Relaxed structures from a DFT study of these cases:
- a 2-atom Zn cluster on Ru(0001)
- a single Zn adatom on Ru(0001)
- a 3-atom Zn cluster on Ru(0001)
- a 4-atom Zn cluster on Ru(0001)
- a 5-atom Zn cluster on Ru(0001)
- a 6-atom Zn cluster on Ru(0001)

They can include metastable forms and reference structures, such as a clean host or a free molecule. Learned potentials proposed many of the starting structures, and made any amorphous part.

A slab (Ru64Zn), relaxed in r2SCAN+rVV10 with the first 32 atoms held:
65
Lattice="10.7864 0 0 5.3932 9.3413 0 0 0 24.9" pbc="T T F"
Ru 0 0 2
Ru 2.697 0 2
Ru 5.393 0 2
Ru 8.09 0 2
Ru 1.348 2.335 2
Ru 4.045 2.335 2
Ru 6.742 2.335 2
Ru 9.438 2.335 2
Ru 2.697 4.671 2
Ru 5.393 4.671 2
Ru 8.09 4.671 2
Ru 10.786 4.671 2
Ru 4.045 7.006 2
Ru 6.742 7.006 2
Ru 9.438 7.006 2
Ru 12.135 7.006 2
Ru 2.697 1.557 4.127
Ru 5.393 1.557 4.127
Ru 8.09 1.557 4.127
Ru 10.786 1.557 4.127
Ru 4.045 3.892 4.127
Ru 6.742 3.892 4.127
Ru 9.438 3.892 4.127
Ru 12.135 3.892 4.127
Ru 5.393 6.228 4.127
Ru 8.09 6.228 4.127
Ru 10.786 6.228 4.127
Ru 13.483 6.228 4.127
Ru 6.742 8.563 4.127
Ru 9.438 8.563 4.127
Ru 12.135 8.563 4.127
Ru 14.831 8.563 4.127
Ru 0.008 0.004 6.24
Ru 8.087 0.004 6.24
Ru 1.351 2.337 6.248
Ru 6.744 2.337 6.248
Ru 9.441 2.338 6.248
Ru 2.7 4.667 6.24
Ru 5.395 4.667 6.24
Ru 8.093 4.672 6.248
Ru 10.788 4.672 6.247
Ru 6.748 7.011 6.24
Ru 9.441 7.008 6.248
Ru 12.133 7.011 6.24
Ru 2.702 0.003 6.261
Ru 5.393 0.003 6.261
Ru 4.047 2.334 6.261
Ru 4.047 7.008 6.26
Ru 2.695 1.56 8.309
Ru 5.399 1.56 8.309
Ru 8.092 1.555 8.305
Ru 10.788 1.555 8.305
Ru 4.047 3.892 8.31
Ru 6.741 3.896 8.305
Ru 9.44 3.894 8.303
Ru 12.139 3.896 8.305
Ru 5.448 6.199 8.317
Ru 8.089 6.23 8.305
Ru 10.792 6.23 8.305
Ru 13.433 6.199 8.317
Ru 6.745 8.565 8.31
Ru 9.44 8.56 8.309
Ru 12.135 8.565 8.31
Ru 14.833 8.625 8.317
Zn 4.047 7.008 10.276

A slab (Ru64Zn), relaxed in r2SCAN+rVV10 with the first 32 atoms held:
65
Lattice="10.7864 0 0 5.3932 9.3413 0 0 0 24.9" pbc="T T F"
Ru 0 0 2
Ru 2.697 0 2
Ru 5.393 0 2
Ru 8.09 0 2
Ru 1.348 2.335 2
Ru 4.045 2.335 2
Ru 6.742 2.335 2
Ru 9.438 2.335 2
Ru 2.697 4.671 2
Ru 5.393 4.671 2
Ru 8.09 4.671 2
Ru 10.786 4.671 2
Ru 4.045 7.006 2
Ru 6.742 7.006 2
Ru 9.438 7.006 2
Ru 12.135 7.006 2
Ru 2.697 1.557 4.127
Ru 5.393 1.557 4.127
Ru 8.09 1.557 4.127
Ru 10.786 1.557 4.127
Ru 4.045 3.892 4.127
Ru 6.742 3.892 4.127
Ru 9.438 3.892 4.127
Ru 12.135 3.892 4.127
Ru 5.393 6.228 4.127
Ru 8.09 6.228 4.127
Ru 10.786 6.228 4.127
Ru 13.483 6.228 4.127
Ru 6.742 8.563 4.127
Ru 9.438 8.563 4.127
Ru 12.135 8.563 4.127
Ru 14.831 8.563 4.127
Ru -0.001 0 6.248
Ru 2.699 0.002 6.244
Ru 5.396 0.002 6.244
Ru 8.095 0 6.248
Ru 4.048 2.337 6.244
Ru 6.749 2.34 6.242
Ru 12.132 2.34 6.242
Ru 2.699 4.676 6.248
Ru 5.396 4.676 6.248
Ru 4.047 7.008 6.249
Ru 6.741 7.006 6.248
Ru 9.44 7.001 6.242
Ru 12.14 7.006 6.248
Ru 9.441 2.339 6.255
Ru 8.094 4.671 6.255
Ru 10.787 4.671 6.255
Ru 2.649 1.587 8.319
Ru 5.445 1.587 8.319
Ru 8.091 1.554 8.305
Ru 10.789 1.554 8.305
Ru 4.047 3.888 8.31
Ru 6.74 3.895 8.305
Ru 9.44 3.894 8.309
Ru 12.14 3.895 8.304
Ru 5.395 6.229 8.306
Ru 8.088 6.231 8.305
Ru 10.791 6.231 8.305
Ru 13.485 6.229 8.306
Ru 9.44 8.507 8.319
Ru 6.748 8.567 8.31
Ru 12.132 8.567 8.31
Ru 14.833 8.564 8.306
Zn 4.046 0.779 10.292

A slab (Ru64Zn), relaxed in RPBE with the first 32 atoms held:
65
Lattice="10.9376 0 0 5.4688 9.4723 0 0 0 25.2491" pbc="T T F"
Ru 0 0 2.028
Ru 2.735 0 2.028
Ru 5.469 0 2.028
Ru 8.203 0 2.028
Ru 1.367 2.368 2.028
Ru 4.102 2.368 2.028
Ru 6.837 2.368 2.028
Ru 9.57 2.368 2.028
Ru 2.735 4.737 2.028
Ru 5.469 4.737 2.028
Ru 8.203 4.737 2.028
Ru 10.937 4.737 2.028
Ru 4.102 7.104 2.028
Ru 6.836 7.104 2.028
Ru 9.57 7.104 2.028
Ru 12.305 7.104 2.028
Ru 2.735 1.579 4.185
Ru 5.469 1.579 4.185
Ru 8.203 1.579 4.185
Ru 10.937 1.579 4.185
Ru 4.102 3.947 4.185
Ru 6.836 3.947 4.185
Ru 9.57 3.947 4.185
Ru 12.305 3.947 4.185
Ru 5.469 6.315 4.185
Ru 8.203 6.315 4.185
Ru 10.937 6.315 4.185
Ru 13.672 6.315 4.185
Ru 6.837 8.683 4.185
Ru 9.57 8.683 4.185
Ru 12.305 8.683 4.185
Ru 15.039 8.683 4.185
Ru 0.004 0.001 6.327
Ru 2.736 0.001 6.348
Ru 5.465 0.001 6.348
Ru 8.197 0.001 6.328
Ru 1.366 2.367 6.335
Ru 4.101 2.364 6.348
Ru 6.835 2.367 6.335
Ru 9.569 2.368 6.335
Ru 2.734 4.731 6.327
Ru 5.467 4.731 6.327
Ru 8.203 4.735 6.334
Ru 10.936 4.735 6.334
Ru 4.101 7.104 6.344
Ru 6.839 7.107 6.328
Ru 9.569 7.104 6.335
Ru 12.3 7.107 6.328
Ru 2.73 1.58 8.422
Ru 5.472 1.58 8.422
Ru 8.204 1.574 8.418
Ru 10.935 1.574 8.418
Ru 4.101 3.942 8.422
Ru 6.832 3.95 8.418
Ru 9.57 3.946 8.415
Ru 12.307 3.95 8.418
Ru 5.517 6.286 8.432
Ru 8.198 6.315 8.418
Ru 10.941 6.315 8.418
Ru 13.622 6.286 8.432
Ru 6.839 8.684 8.422
Ru 9.569 8.678 8.422
Ru 12.3 8.684 8.422
Ru 15.038 8.74 8.432
Zn 4.101 7.104 10.475

A slab (Ru64Zn), relaxed in PBEsol with the first 32 atoms held:
65
Lattice="10.7644 0 0 5.3822 9.3222 0 0 0 24.8492" pbc="T T F"
Ru 0 0 1.996
Ru 2.692 0 1.996
Ru 5.382 0 1.996
Ru 8.073 0 1.996
Ru 1.345 2.33 1.996
Ru 4.037 2.33 1.996
Ru 6.728 2.33 1.996
Ru 9.419 2.33 1.996
Ru 2.692 4.662 1.996
Ru 5.382 4.662 1.996
Ru 8.073 4.662 1.996
Ru 10.764 4.662 1.996
Ru 4.037 6.992 1.996
Ru 6.728 6.992 1.996
Ru 9.419 6.992 1.996
Ru 12.11 6.992 1.996
Ru 2.692 1.554 4.119
Ru 5.382 1.554 4.119
Ru 8.073 1.554 4.119
Ru 10.764 1.554 4.119
Ru 4.037 3.884 4.119
Ru 6.728 3.884 4.119
Ru 9.419 3.884 4.119
Ru 12.11 3.884 4.119
Ru 5.382 6.215 4.119
Ru 8.073 6.215 4.119
Ru 10.764 6.215 4.119
Ru 13.456 6.215 4.119
Ru 6.728 8.546 4.119
Ru 9.419 8.546 4.119
Ru 12.11 8.546 4.119
Ru 14.801 8.546 4.119
Ru 0.008 0.004 6.227
Ru 2.696 0.003 6.248
Ru 5.382 0.003 6.248
Ru 8.071 0.004 6.228
Ru 1.348 2.332 6.235
Ru 4.039 2.329 6.249
Ru 6.73 2.332 6.235
Ru 9.421 2.333 6.235
Ru 2.695 4.657 6.227
Ru 5.384 4.658 6.227
Ru 8.076 4.663 6.235
Ru 10.766 4.662 6.235
Ru 4.039 6.993 6.248
Ru 6.734 6.997 6.228
Ru 9.421 6.993 6.235
Ru 12.108 6.997 6.227
Ru 2.69 1.557 8.294
Ru 5.388 1.557 8.294
Ru 8.076 1.552 8.29
Ru 10.766 1.552 8.29
Ru 4.039 3.884 8.295
Ru 6.727 3.888 8.29
Ru 9.421 3.886 8.287
Ru 12.114 3.888 8.29
Ru 5.436 6.186 8.302
Ru 8.072 6.217 8.29
Ru 10.77 6.217 8.29
Ru 13.405 6.186 8.302
Ru 6.731 8.548 8.295
Ru 9.421 8.543 8.294
Ru 12.11 8.548 8.295
Ru 14.803 8.607 8.302
Zn 4.039 6.993 10.257

A slab (Ru64Zn2), relaxed in r2SCAN+rVV10 with the first 32 atoms held:
66
Lattice="10.7864 0 0 5.3932 9.3413 0 0 0 24.9" pbc="T T F"
Ru 0 0 2
Ru 2.697 0 2
Ru 5.393 0 2
Ru 8.09 0 2
Ru 1.348 2.335 2
Ru 4.045 2.335 2
Ru 6.742 2.335 2
Ru 9.438 2.335 2
Ru 2.697 4.671 2
Ru 5.393 4.671 2
Ru 8.09 4.671 2
Ru 10.786 4.671 2
Ru 4.045 7.006 2
Ru 6.742 7.006 2
Ru 9.438 7.006 2
Ru 12.135 7.006 2
Ru 2.697 1.557 4.127
Ru 5.393 1.557 4.127
Ru 8.09 1.557 4.127
Ru 10.786 1.557 4.127
Ru 4.045 3.892 4.127
Ru 6.742 3.892 4.127
Ru 9.438 3.892 4.127
Ru 12.135 3.892 4.127
Ru 5.393 6.228 4.127
Ru 8.09 6.228 4.127
Ru 10.786 6.228 4.127
Ru 13.483 6.228 4.127
Ru 6.742 8.563 4.127
Ru 9.438 8.563 4.127
Ru 12.135 8.563 4.127
Ru 14.831 8.563 4.127
Ru 4.045 2.339 6.24
Ru 6.734 2.337 6.249
Ru 9.445 2.337 6.249
Ru 12.135 2.339 6.24
Ru 8.09 4.673 6.234
Ru 6.743 7.006 6.249
Ru 9.436 7.006 6.249
Ru 5.392 9.334 6.238
Ru 8.09 9.34 6.247
Ru 10.788 9.335 6.239
Ru 13.483 9.333 6.24
Ru 5.389 4.672 6.254
Ru 10.791 4.672 6.254
Ru 13.483 4.675 6.265
Ru 12.137 7.004 6.257
Ru 14.829 7.004 6.257
Ru 5.334 1.527 8.317
Ru 8.09 1.502 8.323
Ru 10.845 1.527 8.317
Ru 2.696 1.56 8.301
Ru 4.045 3.892 8.312
Ru 12.134 3.891 8.312
Ru 6.735 3.963 8.315
Ru 9.445 3.963 8.315
Ru 5.4 6.229 8.306
Ru 8.09 6.217 8.309
Ru 10.779 6.229 8.306
Ru 13.483 6.232 8.309
Ru 6.734 8.57 8.305
Ru 9.446 8.57 8.305
Ru 12.129 8.557 8.306
Ru 14.837 8.557 8.306
Zn 6.724 2.288 10.29
Zn 9.455 2.288 10.29

A slab (Ru64Zn2), relaxed in r2SCAN+rVV10 with the first 32 atoms held:
66
Lattice="10.7864 0 0 5.3932 9.3413 0 0 0 24.9" pbc="T T F"
Ru 0 0 2
Ru 2.697 0 2
Ru 5.393 0 2
Ru 8.09 0 2
Ru 1.348 2.335 2
Ru 4.045 2.335 2
Ru 6.742 2.335 2
Ru 9.438 2.335 2
Ru 2.697 4.671 2
Ru 5.393 4.671 2
Ru 8.09 4.671 2
Ru 10.786 4.671 2
Ru 4.045 7.006 2
Ru 6.742 7.006 2
Ru 9.438 7.006 2
Ru 12.135 7.006 2
Ru 2.697 1.557 4.127
Ru 5.393 1.557 4.127
Ru 8.09 1.557 4.127
Ru 10.786 1.557 4.127
Ru 4.045 3.892 4.127
Ru 6.742 3.892 4.127
Ru 9.438 3.892 4.127
Ru 12.135 3.892 4.127
Ru 5.393 6.228 4.127
Ru 8.09 6.228 4.127
Ru 10.786 6.228 4.127
Ru 13.483 6.228 4.127
Ru 6.742 8.563 4.127
Ru 9.438 8.563 4.127
Ru 12.135 8.563 4.127
Ru 14.831 8.563 4.127
Ru 0.004 0.006 6.246
Ru 2.698 0.006 6.241
Ru 5.386 0.006 6.235
Ru 6.739 2.342 6.241
Ru 9.445 2.336 6.246
Ru 5.397 4.673 6.249
Ru 8.088 4.671 6.247
Ru 10.792 4.67 6.241
Ru 4.049 7.002 6.241
Ru 6.74 7.004 6.247
Ru 9.442 7.009 6.239
Ru 12.137 6.997 6.235
Ru 8.099 0.006 6.252
Ru 1.354 2.338 6.261
Ru 4.045 2.34 6.261
Ru 2.7 4.669 6.261
Ru 2.705 1.556 8.307
Ru 5.391 1.571 8.308
Ru 8.1 1.619 8.317
Ru 10.789 1.559 8.31
Ru 4.053 3.897 8.307
Ru 6.744 3.887 8.309
Ru 9.436 3.893 8.299
Ru 12.138 3.9 8.306
Ru 5.39 6.233 8.309
Ru 8.101 6.234 8.308
Ru 10.775 6.184 8.318
Ru 13.494 6.218 8.308
Ru 14.89 8.54 8.317
Ru 6.741 8.561 8.299
Ru 9.395 8.575 8.318
Ru 12.134 8.563 8.314
Zn 10.85 7.821 10.314
Zn 13.434 9.314 10.293

A slab (Ru64Zn2), relaxed in r2SCAN+rVV10 with the first 32 atoms held:
66
Lattice="10.7864 0 0 5.3932 9.3413 0 0 0 24.9" pbc="T T F"
Ru 0 0 2
Ru 2.697 0 2
Ru 5.393 0 2
Ru 8.09 0 2
Ru 1.348 2.335 2
Ru 4.045 2.335 2
Ru 6.742 2.335 2
Ru 9.438 2.335 2
Ru 2.697 4.671 2
Ru 5.393 4.671 2
Ru 8.09 4.671 2
Ru 10.786 4.671 2
Ru 4.045 7.006 2
Ru 6.742 7.006 2
Ru 9.438 7.006 2
Ru 12.135 7.006 2
Ru 2.697 1.557 4.127
Ru 5.393 1.557 4.127
Ru 8.09 1.557 4.127
Ru 10.786 1.557 4.127
Ru 4.045 3.892 4.127
Ru 6.742 3.892 4.127
Ru 9.438 3.892 4.127
Ru 12.135 3.892 4.127
Ru 5.393 6.228 4.127
Ru 8.09 6.228 4.127
Ru 10.786 6.228 4.127
Ru 13.483 6.228 4.127
Ru 6.742 8.563 4.127
Ru 9.438 8.563 4.127
Ru 12.135 8.563 4.127
Ru 14.831 8.563 4.127
Ru 2.697 0.003 6.235
Ru 1.35 2.336 6.249
Ru 4.043 2.336 6.249
Ru 2.697 4.669 6.246
Ru 5.394 4.664 6.238
Ru 8.09 4.662 6.239
Ru 10.785 4.664 6.238
Ru 6.734 7.008 6.249
Ru 9.445 7.008 6.249
Ru 12.134 7.01 6.24
Ru 14.831 7.01 6.24
Ru 5.398 0.001 6.255
Ru 8.09 0.005 6.266
Ru 10.782 0.001 6.254
Ru 6.744 2.334 6.257
Ru 9.435 2.334 6.258
Ru 2.696 1.545 8.309
Ru 5.385 1.559 8.306
Ru 8.089 1.562 8.31
Ru 10.794 1.558 8.306
Ru 4.053 3.899 8.305
Ru 6.735 3.887 8.306
Ru 9.444 3.887 8.306
Ru 12.126 3.9 8.304
Ru 5.334 6.197 8.317
Ru 8.089 6.173 8.323
Ru 10.846 6.197 8.317
Ru 13.483 6.231 8.301
Ru 6.734 8.634 8.316
Ru 9.444 8.633 8.317
Ru 12.135 8.562 8.312
Ru 14.831 8.562 8.312
Zn 9.457 6.949 10.29
Zn 6.726 6.958 10.29

A slab (Ru64Zn2), relaxed in r2SCAN+rVV10 with the first 32 atoms held:
66
Lattice="10.7864 0 0 5.3932 9.3413 0 0 0 24.9" pbc="T T F"
Ru 0 0 2
Ru 2.697 0 2
Ru 5.393 0 2
Ru 8.09 0 2
Ru 1.348 2.335 2
Ru 4.045 2.335 2
Ru 6.742 2.335 2
Ru 9.438 2.335 2
Ru 2.697 4.671 2
Ru 5.393 4.671 2
Ru 8.09 4.671 2
Ru 10.786 4.671 2
Ru 4.045 7.006 2
Ru 6.742 7.006 2
Ru 9.438 7.006 2
Ru 12.135 7.006 2
Ru 2.697 1.557 4.127
Ru 5.393 1.557 4.127
Ru 8.09 1.557 4.127
Ru 10.786 1.557 4.127
Ru 4.045 3.892 4.127
Ru 6.742 3.892 4.127
Ru 9.438 3.892 4.127
Ru 12.135 3.892 4.127
Ru 5.393 6.228 4.127
Ru 8.09 6.228 4.127
Ru 10.786 6.228 4.127
Ru 13.483 6.228 4.127
Ru 6.742 8.563 4.127
Ru 9.438 8.563 4.127
Ru 12.135 8.563 4.127
Ru 14.831 8.563 4.127
Ru 2.703 0.002 6.242
Ru 8.084 0.002 6.242
Ru 1.357 2.341 6.235
Ru 9.429 2.341 6.236
Ru 2.7 4.669 6.241
Ru 8.086 4.669 6.241
Ru 10.787 4.668 6.239
Ru 4.048 7.003 6.246
Ru 6.738 7.003 6.246
Ru 9.439 7.01 6.247
Ru 12.134 7.011 6.247
Ru 4.048 2.336 6.261
Ru 6.738 2.336 6.261
Ru 5.393 4.667 6.26
Ru 5.393 9.334 6.253
Ru 10.787 9.34 6.25
Ru 2.711 1.555 8.309
Ru 5.393 1.55 8.308
Ru 8.075 1.554 8.31
Ru 10.788 1.562 8.316
Ru 4.04 3.887 8.306
Ru 6.745 3.888 8.306
Ru 9.407 3.93 8.318
Ru 12.166 3.928 8.318
Ru 5.393 6.227 8.31
Ru 8.092 6.232 8.298
Ru 10.787 6.215 8.308
Ru 13.48 6.232 8.299
Ru 6.794 8.525 8.319
Ru 14.779 8.525 8.319
Ru 9.429 8.566 8.309
Ru 12.143 8.567 8.309
Zn 10.787 0.058 10.288
Zn 10.782 3.053 10.311

A slab (Ru64Zn2), relaxed in r2SCAN+rVV10 with the first 32 atoms held:
66
Lattice="10.7864 0 0 5.3932 9.3413 0 0 0 24.9" pbc="T T F"
Ru 0 0 2
Ru 2.697 0 2
Ru 5.393 0 2
Ru 8.09 0 2
Ru 1.348 2.335 2
Ru 4.045 2.335 2
Ru 6.742 2.335 2
Ru 9.438 2.335 2
Ru 2.697 4.671 2
Ru 5.393 4.671 2
Ru 8.09 4.671 2
Ru 10.786 4.671 2
Ru 4.045 7.006 2
Ru 6.742 7.006 2
Ru 9.438 7.006 2
Ru 12.135 7.006 2
Ru 2.697 1.557 4.127
Ru 5.393 1.557 4.127
Ru 8.09 1.557 4.127
Ru 10.786 1.557 4.127
Ru 4.045 3.892 4.127
Ru 6.742 3.892 4.127
Ru 9.438 3.892 4.127
Ru 12.135 3.892 4.127
Ru 5.393 6.228 4.127
Ru 8.09 6.228 4.127
Ru 10.786 6.228 4.127
Ru 13.483 6.228 4.127
Ru 6.742 8.563 4.127
Ru 9.438 8.563 4.127
Ru 12.135 8.563 4.127
Ru 14.831 8.563 4.127
Ru 0.003 0.002 6.248
Ru 2.695 0.005 6.239
Ru 8.097 0.005 6.239
Ru 4.042 2.339 6.239
Ru 6.749 2.339 6.239
Ru 2.699 4.672 6.248
Ru 5.396 4.673 6.248
Ru 8.093 4.672 6.248
Ru 4.048 7.007 6.248
Ru 6.743 7.007 6.248
Ru 9.441 7.002 6.239
Ru 12.136 7.002 6.239
Ru 5.396 0.002 6.259
Ru 9.444 2.339 6.26
Ru 12.134 2.339 6.26
Ru 10.789 4.669 6.259
Ru 2.7 1.557 8.311
Ru 5.395 1.614 8.315
Ru 8.09 1.557 8.311
Ru 10.788 1.555 8.31
Ru 4.049 3.888 8.306
Ru 6.742 3.888 8.306
Ru 9.437 3.895 8.31
Ru 12.14 3.895 8.31
Ru 5.395 6.229 8.304
Ru 8.095 6.233 8.306
Ru 10.788 6.23 8.311
Ru 13.481 6.233 8.306
Ru 9.392 8.536 8.315
Ru 12.185 8.537 8.315
Ru 6.749 8.565 8.306
Ru 14.828 8.565 8.306
Zn 5.395 0.001 10.287
Zn 5.362 0.045 12.749

A slab (Ru64Zn2), relaxed in RPBE with the first 32 atoms held:
66
Lattice="10.9376 0 0 5.4688 9.4723 0 0 0 25.2491" pbc="T T F"
Ru 0 0 2.028
Ru 2.735 0 2.028
Ru 5.469 0 2.028
Ru 8.203 0 2.028
Ru 1.367 2.368 2.028
Ru 4.102 2.368 2.028
Ru 6.837 2.368 2.028
Ru 9.57 2.368 2.028
Ru 2.735 4.737 2.028
Ru 5.469 4.737 2.028
Ru 8.203 4.737 2.028
Ru 10.937 4.737 2.028
Ru 4.102 7.104 2.028
Ru 6.836 7.104 2.028
Ru 9.57 7.104 2.028
Ru 12.305 7.104 2.028
Ru 2.735 1.579 4.185
Ru 5.469 1.579 4.185
Ru 8.203 1.579 4.185
Ru 10.937 1.579 4.185
Ru 4.102 3.947 4.185
Ru 6.836 3.947 4.185
Ru 9.57 3.947 4.185
Ru 12.305 3.947 4.185
Ru 5.469 6.315 4.185
Ru 8.203 6.315 4.185
Ru 10.937 6.315 4.185
Ru 13.672 6.315 4.185
Ru 6.837 8.683 4.185
Ru 9.57 8.683 4.185
Ru 12.305 8.683 4.185
Ru 15.039 8.683 4.185
Ru 2.735 0.003 6.323
Ru 5.473 0.002 6.341
Ru 10.934 0.002 6.341
Ru 1.369 2.368 6.335
Ru 4.1 2.368 6.335
Ru 6.839 2.367 6.344
Ru 9.568 2.367 6.344
Ru 2.735 4.734 6.332
Ru 5.47 4.729 6.325
Ru 8.203 4.731 6.329
Ru 10.937 4.729 6.325
Ru 6.83 7.105 6.335
Ru 9.576 7.105 6.335
Ru 12.305 7.108 6.327
Ru 15.039 7.108 6.327
Ru 8.203 0.005 6.352
Ru 2.734 1.567 8.42
Ru 5.462 1.581 8.418
Ru 8.203 1.583 8.421
Ru 10.945 1.58 8.417
Ru 6.83 3.941 8.419
Ru 9.576 3.941 8.419
Ru 4.109 3.953 8.416
Ru 12.297 3.953 8.416
Ru 5.413 6.286 8.428
Ru 8.203 6.269 8.446
Ru 10.994 6.286 8.428
Ru 13.672 6.317 8.412
Ru 6.83 8.748 8.428
Ru 9.576 8.748 8.429
Ru 12.306 8.683 8.423
Ru 15.038 8.683 8.423
Zn 6.786 7.048 10.489
Zn 9.621 7.044 10.489

A slab (Ru64Zn2), relaxed in PBEsol with the first 32 atoms held:
66
Lattice="10.7644 0 0 5.3822 9.3222 0 0 0 24.8492" pbc="T T F"
Ru 0 0 1.996
Ru 2.692 0 1.996
Ru 5.382 0 1.996
Ru 8.073 0 1.996
Ru 1.345 2.33 1.996
Ru 4.037 2.33 1.996
Ru 6.728 2.33 1.996
Ru 9.419 2.33 1.996
Ru 2.692 4.662 1.996
Ru 5.382 4.662 1.996
Ru 8.073 4.662 1.996
Ru 10.764 4.662 1.996
Ru 4.037 6.992 1.996
Ru 6.728 6.992 1.996
Ru 9.419 6.992 1.996
Ru 12.11 6.992 1.996
Ru 2.692 1.554 4.119
Ru 5.382 1.554 4.119
Ru 8.073 1.554 4.119
Ru 10.764 1.554 4.119
Ru 4.037 3.884 4.119
Ru 6.728 3.884 4.119
Ru 9.419 3.884 4.119
Ru 12.11 3.884 4.119
Ru 5.382 6.215 4.119
Ru 8.073 6.215 4.119
Ru 10.764 6.215 4.119
Ru 13.456 6.215 4.119
Ru 6.728 8.546 4.119
Ru 9.419 8.546 4.119
Ru 12.11 8.546 4.119
Ru 14.801 8.546 4.119
Ru 2.691 0.003 6.223
Ru 5.387 0.001 6.243
Ru 10.76 0.001 6.242
Ru 1.347 2.331 6.236
Ru 4.035 2.331 6.236
Ru 6.73 2.329 6.245
Ru 9.416 2.329 6.245
Ru 2.691 4.66 6.234
Ru 5.383 4.655 6.226
Ru 8.073 4.653 6.227
Ru 10.763 4.654 6.226
Ru 6.721 6.994 6.237
Ru 9.426 6.994 6.237
Ru 12.11 6.996 6.227
Ru 14.801 6.996 6.228
Ru 8.073 0.005 6.253
Ru 2.691 1.542 8.294
Ru 5.374 1.556 8.291
Ru 8.073 1.559 8.295
Ru 10.772 1.555 8.291
Ru 4.045 3.891 8.29
Ru 6.721 3.879 8.29
Ru 9.425 3.879 8.291
Ru 12.101 3.892 8.289
Ru 5.323 6.185 8.302
Ru 8.073 6.16 8.308
Ru 10.824 6.185 8.302
Ru 13.455 6.218 8.286
Ru 12.11 8.544 8.297
Ru 14.801 8.545 8.297
Ru 6.72 8.616 8.301
Ru 9.425 8.615 8.302
Zn 6.712 6.944 10.27
Zn 9.438 6.934 10.271

A slab (Ru64Zn2), relaxed in RPBE with the first 32 atoms held:
66
Lattice="10.9376 0 0 5.4688 9.4723 0 0 0 25.2491" pbc="T T F"
Ru 0 0 2.028
Ru 2.735 0 2.028
Ru 5.469 0 2.028
Ru 8.203 0 2.028
Ru 1.367 2.368 2.028
Ru 4.102 2.368 2.028
Ru 6.837 2.368 2.028
Ru 9.57 2.368 2.028
Ru 2.735 4.737 2.028
Ru 5.469 4.737 2.028
Ru 8.203 4.737 2.028
Ru 10.937 4.737 2.028
Ru 4.102 7.104 2.028
Ru 6.836 7.104 2.028
Ru 9.57 7.104 2.028
Ru 12.305 7.104 2.028
Ru 2.735 1.579 4.185
Ru 5.469 1.579 4.185
Ru 8.203 1.579 4.185
Ru 10.937 1.579 4.185
Ru 4.102 3.947 4.185
Ru 6.836 3.947 4.185
Ru 9.57 3.947 4.185
Ru 12.305 3.947 4.185
Ru 5.469 6.315 4.185
Ru 8.203 6.315 4.185
Ru 10.937 6.315 4.185
Ru 13.672 6.315 4.185
Ru 6.837 8.683 4.185
Ru 9.57 8.683 4.185
Ru 12.305 8.683 4.185
Ru 15.039 8.683 4.185
Ru -0.001 0 6.335
Ru 2.73 0.003 6.327
Ru 5.468 0 6.343
Ru 8.207 0.003 6.327
Ru 4.096 2.37 6.327
Ru 6.84 2.37 6.327
Ru 9.573 2.369 6.347
Ru 12.301 2.369 6.347
Ru 2.733 4.736 6.335
Ru 5.468 4.737 6.334
Ru 8.203 4.736 6.335
Ru 10.937 4.732 6.346
Ru 4.102 7.103 6.335
Ru 6.834 7.103 6.335
Ru 9.57 7.099 6.327
Ru 12.303 7.099 6.327
Ru 2.733 1.579 8.423
Ru 5.468 1.627 8.43
Ru 8.203 1.579 8.423
Ru 10.937 1.575 8.423
Ru 4.104 3.941 8.419
Ru 6.833 3.941 8.419
Ru 9.566 3.948 8.423
Ru 12.307 3.948 8.423
Ru 5.468 6.315 8.416
Ru 8.206 6.32 8.419
Ru 10.937 6.314 8.423
Ru 13.668 6.32 8.419
Ru 6.842 8.683 8.419
Ru 9.527 8.658 8.43
Ru 12.346 8.658 8.43
Ru 15.032 8.683 8.419
Zn 5.469 0.001 10.493
Zn 5.474 0.011 13.102

A slab (Ru64Zn2), relaxed in PBEsol with the first 32 atoms held:
66
Lattice="10.7644 0 0 5.3822 9.3222 0 0 0 24.8492" pbc="T T F"
Ru 0 0 1.996
Ru 2.692 0 1.996
Ru 5.382 0 1.996
Ru 8.073 0 1.996
Ru 1.345 2.33 1.996
Ru 4.037 2.33 1.996
Ru 6.728 2.33 1.996
Ru 9.419 2.33 1.996
Ru 2.692 4.662 1.996
Ru 5.382 4.662 1.996
Ru 8.073 4.662 1.996
Ru 10.764 4.662 1.996
Ru 4.037 6.992 1.996
Ru 6.728 6.992 1.996
Ru 9.419 6.992 1.996
Ru 12.11 6.992 1.996
Ru 2.692 1.554 4.119
Ru 5.382 1.554 4.119
Ru 8.073 1.554 4.119
Ru 10.764 1.554 4.119
Ru 4.037 3.884 4.119
Ru 6.728 3.884 4.119
Ru 9.419 3.884 4.119
Ru 12.11 3.884 4.119
Ru 5.382 6.215 4.119
Ru 8.073 6.215 4.119
Ru 10.764 6.215 4.119
Ru 13.456 6.215 4.119
Ru 6.728 8.546 4.119
Ru 9.419 8.546 4.119
Ru 12.11 8.546 4.119
Ru 14.801 8.546 4.119
Ru 0.003 0.002 6.236
Ru 2.689 0.005 6.227
Ru 5.385 0.002 6.246
Ru 8.08 0.005 6.227
Ru 4.034 2.334 6.227
Ru 6.736 2.334 6.226
Ru 9.425 2.334 6.247
Ru 12.109 2.334 6.247
Ru 2.693 4.663 6.236
Ru 5.385 4.664 6.235
Ru 8.076 4.663 6.235
Ru 10.767 4.659 6.247
Ru 4.04 6.993 6.236
Ru 6.729 6.993 6.236
Ru 9.422 6.988 6.226
Ru 12.111 6.988 6.226
Ru 2.694 1.554 8.296
Ru 5.384 1.611 8.3
Ru 8.074 1.554 8.296
Ru 10.766 1.551 8.295
Ru 4.04 3.88 8.291
Ru 6.728 3.88 8.291
Ru 9.418 3.888 8.295
Ru 12.115 3.887 8.295
Ru 5.384 6.216 8.289
Ru 8.079 6.221 8.291
Ru 10.766 6.218 8.296
Ru 13.454 6.22 8.291
Ru 6.735 8.548 8.291
Ru 9.373 8.519 8.3
Ru 12.16 8.519 8.3
Ru 14.798 8.548 8.291
Zn 5.384 0.001 10.268
Zn 5.351 0.044 12.725
